Relaxed structures from a DFT study of Si on Fe's site in Fe (Im-3m)

They can include metastable forms and reference structures, such as a clean host or a free molecule. Learned potentials proposed many of the starting structures, and made any amorphous part.

A periodic cell (Fe127Si, net moment 283.7 μB), relaxed in RPBE:
128
Lattice="0 11.4422 0 11.4422 0 0 0 0 -11.4422" pbc="T T T"
Fe 0 0 -11.417
Fe 5.721 5.721 -11.439
Fe 1.434 1.434 -10.016
Fe 4.289 1.428 -10.01
Fe 7.153 1.428 -10.01
Fe 10.008 1.434 -10.016
Fe 1.428 4.289 -10.01
Fe 4.291 4.291 -10.013
Fe 7.152 4.291 -10.013
Fe 10.014 4.289 -10.01
Fe 1.428 7.153 -10.01
Fe 4.291 7.152 -10.013
Fe 7.152 7.152 -10.013
Fe 10.014 7.153 -10.01
Fe 1.434 10.008 -10.016
Fe 4.289 10.014 -10.01
Fe 7.153 10.014 -10.01
Fe 10.008 10.008 -10.016
Si 0 0 -8.582
Fe 2.836 0 -8.582
Fe 5.721 0 -8.582
Fe 8.606 0 -8.582
Fe 0 2.836 -8.582
Fe 2.86 2.86 -8.582
Fe 5.721 2.861 -8.582
Fe 8.582 2.86 -8.582
Fe 0 5.721 -8.582
Fe 2.861 5.721 -8.582
Fe 5.721 5.721 -8.582
Fe 8.581 5.721 -8.582
Fe 0 8.606 -8.582
Fe 2.86 8.582 -8.582
Fe 5.721 8.581 -8.582
Fe 8.582 8.582 -8.582
Fe 4.289 1.428 -7.154
Fe 7.153 1.428 -7.154
Fe 1.428 4.289 -7.154
Fe 4.291 4.291 -7.151
Fe 7.152 4.291 -7.151
Fe 10.014 4.289 -7.154
Fe 1.428 7.153 -7.154
Fe 4.291 7.152 -7.151
Fe 7.152 7.152 -7.151
Fe 10.014 7.153 -7.154
Fe 4.289 10.014 -7.154
Fe 7.153 10.014 -7.154
Fe 1.434 1.434 -7.148
Fe 10.008 1.434 -7.148
Fe 1.434 10.008 -7.148
Fe 10.008 10.008 -7.148
Fe 0 0 -5.746
Fe 2.86 0 -5.721
Fe 5.721 0 -5.72
Fe 8.582 0 -5.721
Fe 0 2.86 -5.721
Fe 2.861 2.861 -5.72
Fe 5.721 2.863 -5.719
Fe 8.581 2.861 -5.72
Fe 0 5.721 -5.72
Fe 2.863 5.721 -5.719
Fe 5.721 5.721 -5.724
Fe 8.579 5.721 -5.719
Fe 0 8.582 -5.721
Fe 2.861 8.581 -5.72
Fe 5.721 8.579 -5.719
Fe 8.581 8.581 -5.72
Fe 1.428 1.428 -4.292
Fe 4.291 1.431 -4.291
Fe 7.152 1.431 -4.291
Fe 10.014 1.428 -4.292
Fe 1.431 4.291 -4.291
Fe 4.294 4.294 -4.287
Fe 7.148 4.294 -4.287
Fe 10.011 4.291 -4.291
Fe 4.294 7.148 -4.287
Fe 7.148 7.148 -4.287
Fe 1.431 7.152 -4.291
Fe 10.011 7.152 -4.291
Fe 1.428 10.014 -4.292
Fe 4.291 10.011 -4.291
Fe 7.152 10.011 -4.291
Fe 10.014 10.014 -4.292
Fe 0 0 -2.861
Fe 2.861 0 -2.861
Fe 5.721 0 -2.861
Fe 8.581 0 -2.861
Fe 0 2.861 -2.861
Fe 2.863 2.863 -2.861
Fe 5.721 2.857 -2.861
Fe 8.579 2.863 -2.861
Fe 0 5.721 -2.861
Fe 2.857 5.721 -2.861
Fe 5.721 5.721 -2.861
Fe 8.585 5.721 -2.861
Fe 0 8.581 -2.861
Fe 2.863 8.579 -2.861
Fe 5.721 8.585 -2.861
Fe 8.579 8.579 -2.861
Fe 1.428 1.428 -1.429
Fe 4.291 1.431 -1.43
Fe 7.152 1.431 -1.43
Fe 10.014 1.428 -1.429
Fe 1.431 4.291 -1.43
Fe 4.294 4.294 -1.434
Fe 7.148 4.294 -1.434
Fe 10.011 4.291 -1.43
Fe 4.294 7.148 -1.434
Fe 7.148 7.148 -1.434
Fe 1.431 7.152 -1.43
Fe 10.011 7.152 -1.43
Fe 1.428 10.014 -1.429
Fe 4.291 10.011 -1.43
Fe 7.152 10.011 -1.43
Fe 10.014 10.014 -1.429
Fe 2.86 0 0
Fe 5.721 0 -0.001
Fe 8.582 0 0
Fe 0 2.86 0
Fe 2.861 2.861 -0.001
Fe 5.721 2.863 -0.003
Fe 8.581 2.861 -0.001
Fe 0 5.721 -0.001
Fe 2.863 5.721 -0.003
Fe 8.579 5.721 -0.003
Fe 0 8.582 0
Fe 2.861 8.581 -0.001
Fe 5.721 8.579 -0.003
Fe 8.581 8.581 -0.001

A periodic cell (Fe127Si, net moment 265.2 μB), relaxed in PBEsol:
128
Lattice="0 11.1466 0 11.1466 0 0 0 0 -11.1466" pbc="T T T"
Fe 0 0 -11.124
Fe 1.401 1.401 -9.761
Fe 4.18 1.393 -9.753
Fe 6.966 1.393 -9.753
Fe 9.746 1.401 -9.761
Fe 1.393 4.18 -9.753
Fe 4.18 4.18 -9.754
Fe 6.967 4.18 -9.754
Fe 9.753 4.18 -9.753
Fe 1.393 6.966 -9.753
Fe 4.18 6.967 -9.754
Fe 6.967 6.967 -9.754
Fe 9.753 6.966 -9.753
Fe 1.401 9.746 -9.761
Fe 9.746 9.746 -9.761
Fe 4.18 9.753 -9.753
Fe 6.966 9.753 -9.753
Si 0 0 -8.36
Fe 2.764 0 -8.36
Fe 5.573 0 -8.36
Fe 8.383 0 -8.36
Fe 0 2.764 -8.36
Fe 2.788 2.788 -8.36
Fe 5.573 2.786 -8.36
Fe 8.359 2.788 -8.36
Fe 0 5.573 -8.36
Fe 2.786 5.573 -8.36
Fe 5.573 5.573 -8.36
Fe 8.36 5.573 -8.36
Fe 0 8.383 -8.36
Fe 2.788 8.359 -8.36
Fe 5.573 8.36 -8.36
Fe 8.359 8.359 -8.36
Fe 1.401 1.401 -6.959
Fe 4.18 1.393 -6.967
Fe 6.966 1.393 -6.967
Fe 9.746 1.401 -6.959
Fe 1.393 4.18 -6.967
Fe 4.18 4.18 -6.966
Fe 6.967 4.18 -6.966
Fe 9.753 4.18 -6.967
Fe 1.393 6.966 -6.967
Fe 4.18 6.967 -6.966
Fe 6.967 6.967 -6.966
Fe 9.753 6.966 -6.967
Fe 1.401 9.746 -6.959
Fe 9.746 9.746 -6.959
Fe 4.18 9.753 -6.967
Fe 6.966 9.753 -6.967
Fe 0 0 -5.596
Fe 2.788 0 -5.572
Fe 5.573 0 -5.574
Fe 8.359 0 -5.572
Fe 0 2.788 -5.572
Fe 2.786 2.786 -5.574
Fe 5.573 2.786 -5.574
Fe 8.361 2.786 -5.574
Fe 0 5.573 -5.574
Fe 2.786 5.573 -5.574
Fe 5.573 5.573 -5.572
Fe 8.36 5.573 -5.574
Fe 0 8.359 -5.572
Fe 2.786 8.361 -5.574
Fe 5.573 8.36 -5.574
Fe 8.361 8.361 -5.574
Fe 1.393 1.393 -4.18
Fe 4.18 1.394 -4.18
Fe 6.967 1.394 -4.18
Fe 9.753 1.393 -4.18
Fe 1.394 4.18 -4.18
Fe 4.182 4.182 -4.178
Fe 6.964 4.182 -4.178
Fe 9.752 4.18 -4.18
Fe 1.394 6.967 -4.18
Fe 4.182 6.964 -4.178
Fe 6.964 6.964 -4.178
Fe 9.752 6.967 -4.18
Fe 1.393 9.753 -4.18
Fe 4.18 9.752 -4.18
Fe 6.967 9.752 -4.18
Fe 9.753 9.753 -4.18
Fe 0 0 -2.787
Fe 2.786 0 -2.787
Fe 5.573 0 -2.787
Fe 8.36 0 -2.787
Fe 0 2.786 -2.787
Fe 2.786 2.786 -2.787
Fe 5.573 2.788 -2.787
Fe 8.36 2.786 -2.787
Fe 0 5.573 -2.787
Fe 2.788 5.573 -2.787
Fe 5.573 5.573 -2.787
Fe 8.358 5.573 -2.787
Fe 0 8.36 -2.787
Fe 2.786 8.36 -2.787
Fe 5.573 8.358 -2.787
Fe 8.36 8.36 -2.787
Fe 1.393 1.393 -1.394
Fe 4.18 1.394 -1.393
Fe 6.967 1.394 -1.393
Fe 9.753 1.393 -1.394
Fe 1.394 4.18 -1.393
Fe 4.182 4.182 -1.396
Fe 6.964 4.182 -1.396
Fe 9.752 4.18 -1.393
Fe 1.394 6.967 -1.393
Fe 4.182 6.964 -1.396
Fe 6.964 6.964 -1.396
Fe 9.752 6.967 -1.393
Fe 1.393 9.753 -1.394
Fe 4.18 9.752 -1.393
Fe 6.967 9.752 -1.393
Fe 9.753 9.753 -1.394
Fe 2.788 0 -0.001
Fe 5.573 0 0
Fe 8.359 0 -0.001
Fe 0 2.788 -0.001
Fe 2.786 2.786 0.001
Fe 5.573 2.786 0.001
Fe 8.361 2.786 0.001
Fe 0 5.573 0
Fe 2.786 5.573 0.001
Fe 5.573 5.573 -0.002
Fe 8.36 5.573 0.001
Fe 0 8.359 -0.001
Fe 2.786 8.361 0.001
Fe 5.573 8.36 0.001
Fe 8.361 8.361 0.001
